Relaxed crystal structures

W2FeSn (I4/mmm), relaxed in r2SCAN:
{"group": "I4/mmm", "cell": {"a": 3.163, "c": 27.179}, "sites": [["W", "4e", 0, 0, 0.1202], ["W", "4e", 0, 0, 0.2225], ["Fe", "4e", 0, 0, 0.3314], ["Sn", "4e", 0, 0, 0.4471]]}

W2FeSn (P2/m), relaxed in r2SCAN:
{"group": "P2/m", "cell": {"a": 5.43, "b": 4.481, "c": 53.503, "beta": 90.3}, "sites": [["Sn", "1a", 0, 0, 0], ["Fe", "1d", 0.5, 0, 0], ["Sn", "2n", 0.5016, 0.5, 0.0288], ["Fe", "2m", 0.2521, 0, 0.0426], ["Fe", "2m", 0.7524, 0, 0.0426], ["Sn", "2n", 0.0031, 0.5, 0.0564], ["Sn", "2m", 0.5044, 0, 0.0852], ["Fe", "2m", 0.0045, 0, 0.0852], ["Sn", "2n", 0.0064, 0.5, 0.114], ["Fe", "2m", 0.2571, 0, 0.1278], ["Fe", "2m", 0.7567, 0, 0.1277], ["Sn", "2n", 0.5079, 0.5, 0.1418], ["Sn", "2m", 0.0091, 0, 0.1703], ["Fe", "2m", 0.5088, 0, 0.1705], ["Sn", "2n", 0.5071, 0.5, 0.1994], ["Fe", "2m", 0.2555, 0, 0.213], ["Fe", "2m", 0.7598, 0, 0.2123], ["Sn", "2n", 0.0076, 0.5, 0.2307], ["Sn", "2m", 0.5266, 0, 0.2554], ["Fe", "2m", 0.0329, 0, 0.259], ["W", "2n", 0.244, 0.5, 0.282], ["W", "2n", 0.7466, 0.5, 0.2826], ["W", "2m", 0.4033, 0, 0.3062], ["W", "2m", 0.905, 0, 0.3057], ["W", "2n", 0.0787, 0.5, 0.3299], ["W", "2n", 0.5781, 0.5, 0.3301], ["W", "2m", 0.2423, 0, 0.3541], ["W", "2m", 0.7439, 0, 0.3542], ["W", "2n", 0.4112, 0.5, 0.3786], ["W", "2n", 0.9116, 0.5, 0.3787], ["W", "2m", 0.0781, 0, 0.4029], ["W", "2m", 0.5777, 0, 0.4028], ["W", "2n", 0.2467, 0.5, 0.4272], ["W", "2n", 0.7463, 0.5, 0.4272], ["W", "2m", 0.4145, 0, 0.4514], ["W", "2m", 0.9141, 0, 0.4514], ["W", "2n", 0.0822, 0.5, 0.4757], ["W", "2n", 0.5824, 0.5, 0.4757], ["W", "2m", 0.2498, 0, 0.5]]}

W2FeSn (Pmmm), relaxed in r2SCAN:
{"group": "Pmmm", "cell": {"a": 3.152, "b": 3.119, "c": 138.847}, "sites": [["Fe", "1a", 0, 0, 0], ["Fe", "2t", 0.5, 0.5, 0.0094], ["Fe", "2q", 0, 0, 0.0188], ["Fe", "2t", 0.5, 0.5, 0.0283], ["Fe", "2q", 0, 0, 0.0376], ["Fe", "2t", 0.5, 0.5, 0.047], ["Fe", "2q", 0, 0, 0.0563], ["Fe", "2t", 0.5, 0.5, 0.0657], ["Fe", "2q", 0, 0, 0.0752], ["Fe", "2t", 0.5, 0.5, 0.0848], ["W", "2q", 0, 0, 0.0951], ["W", "2t", 0.5, 0.5, 0.1065], ["W", "2q", 0, 0, 0.1179], ["W", "2t", 0.5, 0.5, 0.1295], ["W", "2q", 0, 0, 0.1409], ["W", "2t", 0.5, 0.5, 0.1525], ["W", "2q", 0, 0, 0.164], ["W", "2t", 0.5, 0.5, 0.1755], ["W", "2q", 0, 0, 0.187], ["W", "2t", 0.5, 0.5, 0.1985], ["W", "2q", 0, 0, 0.21], ["W", "2t", 0.5, 0.5, 0.2215], ["W", "2q", 0, 0, 0.233], ["W", "2t", 0.5, 0.5, 0.2445], ["W", "2q", 0, 0, 0.256], ["W", "2t", 0.5, 0.5, 0.2676], ["W", "2q", 0, 0, 0.2788], ["W", "2t", 0.5, 0.5, 0.2906], ["W", "2q", 0, 0, 0.3013], ["Sn", "2t", 0.5, 0.5, 0.3152], ["Sn", "2r", 0, 0.5, 0.3358], ["Sn", "2t", 0.5, 0.5, 0.3562], ["Sn", "2r", 0, 0.5, 0.3769], ["Sn", "2t", 0.5, 0.5, 0.3973], ["Sn", "2r", 0, 0.5, 0.4178], ["Sn", "2t", 0.5, 0.5, 0.4384], ["Sn", "2r", 0, 0.5, 0.4589], ["Sn", "2t", 0.5, 0.5, 0.4795], ["Sn", "1g", 0, 0.5, 0.5]]}

W2FeSn (P-4m2), relaxed in r2SCAN:
{"group": "P-4m2", "cell": {"a": 3.137, "c": 146.189}, "sites": [["W", "2g", 0, 0.5, 0.0055], ["W", "2g", 0, 0.5, 0.9836], ["W", "2g", 0, 0.5, 0.0273], ["W", "2g", 0, 0.5, 0.9618], ["W", "2g", 0, 0.5, 0.0491], ["W", "2g", 0, 0.5, 0.9399], ["W", "2g", 0, 0.5, 0.071], ["W", "2g", 0, 0.5, 0.9181], ["W", "2g", 0, 0.5, 0.0928], ["W", "2g", 0, 0.5, 0.8963], ["W", "2g", 0, 0.5, 0.1146], ["W", "2g", 0, 0.5, 0.8744], ["W", "2g", 0, 0.5, 0.1365], ["W", "2g", 0, 0.5, 0.8526], ["W", "2g", 0, 0.5, 0.1583], ["W", "2g", 0, 0.5, 0.8307], ["W", "2g", 0, 0.5, 0.1802], ["W", "2g", 0, 0.5, 0.8089], ["W", "2g", 0, 0.5, 0.202], ["W", "2g", 0, 0.5, 0.7872], ["Fe", "2g", 0, 0.5, 0.2226], ["Fe", "2g", 0, 0.5, 0.7683], ["Fe", "2g", 0, 0.5, 0.2407], ["Fe", "2g", 0, 0.5, 0.7504], ["Fe", "2g", 0, 0.5, 0.2585], ["Fe", "2g", 0, 0.5, 0.7326], ["Fe", "2g", 0, 0.5, 0.2763], ["Fe", "2g", 0, 0.5, 0.7148], ["Fe", "2g", 0, 0.5, 0.2942], ["Fe", "2g", 0, 0.5, 0.6975], ["Sn", "2g", 0, 0.5, 0.3141], ["Sn", "2e", 0, 0, 0.3338], ["Sn", "2g", 0, 0.5, 0.3531], ["Sn", "2e", 0, 0, 0.3728], ["Sn", "2g", 0, 0.5, 0.3922], ["Sn", "2e", 0, 0, 0.4117], ["Sn", "2g", 0, 0.5, 0.4312], ["Sn", "2e", 0, 0, 0.4507], ["Sn", "2g", 0, 0.5, 0.4702], ["Sn", "2e", 0, 0, 0.4895]]}

W2FeSn (I4/mmm), relaxed in r2SCAN:
{"group": "I4/mmm", "cell": {"a": 3.14, "c": 173.974}, "sites": [["W", "4e", 0, 0, 0.1447], ["W", "4e", 0, 0, 0.1629], ["W", "4e", 0, 0, 0.1812], ["W", "4e", 0, 0, 0.1996], ["W", "4e", 0, 0, 0.2179], ["W", "4e", 0, 0, 0.2362], ["W", "4e", 0, 0, 0.2546], ["W", "4e", 0, 0, 0.2729], ["W", "4e", 0, 0, 0.2912], ["W", "4e", 0, 0, 0.3096], ["W", "4e", 0, 0, 0.3279], ["W", "4e", 0, 0, 0.3462], ["Fe", "4e", 0, 0, 0.0427], ["Fe", "4e", 0, 0, 0.1142], ["Fe", "4e", 0, 0, 0.1288], ["Fe", "4e", 0, 0, 0.3636], ["Fe", "4e", 0, 0, 0.3788], ["Fe", "4e", 0, 0, 0.4642], ["Sn", "4e", 0, 0, 0.009], ["Sn", "4e", 0, 0, 0.0263], ["Sn", "4e", 0, 0, 0.3954], ["Sn", "4e", 0, 0, 0.4126], ["Sn", "4e", 0, 0, 0.4306], ["Sn", "4e", 0, 0, 0.4478]]}
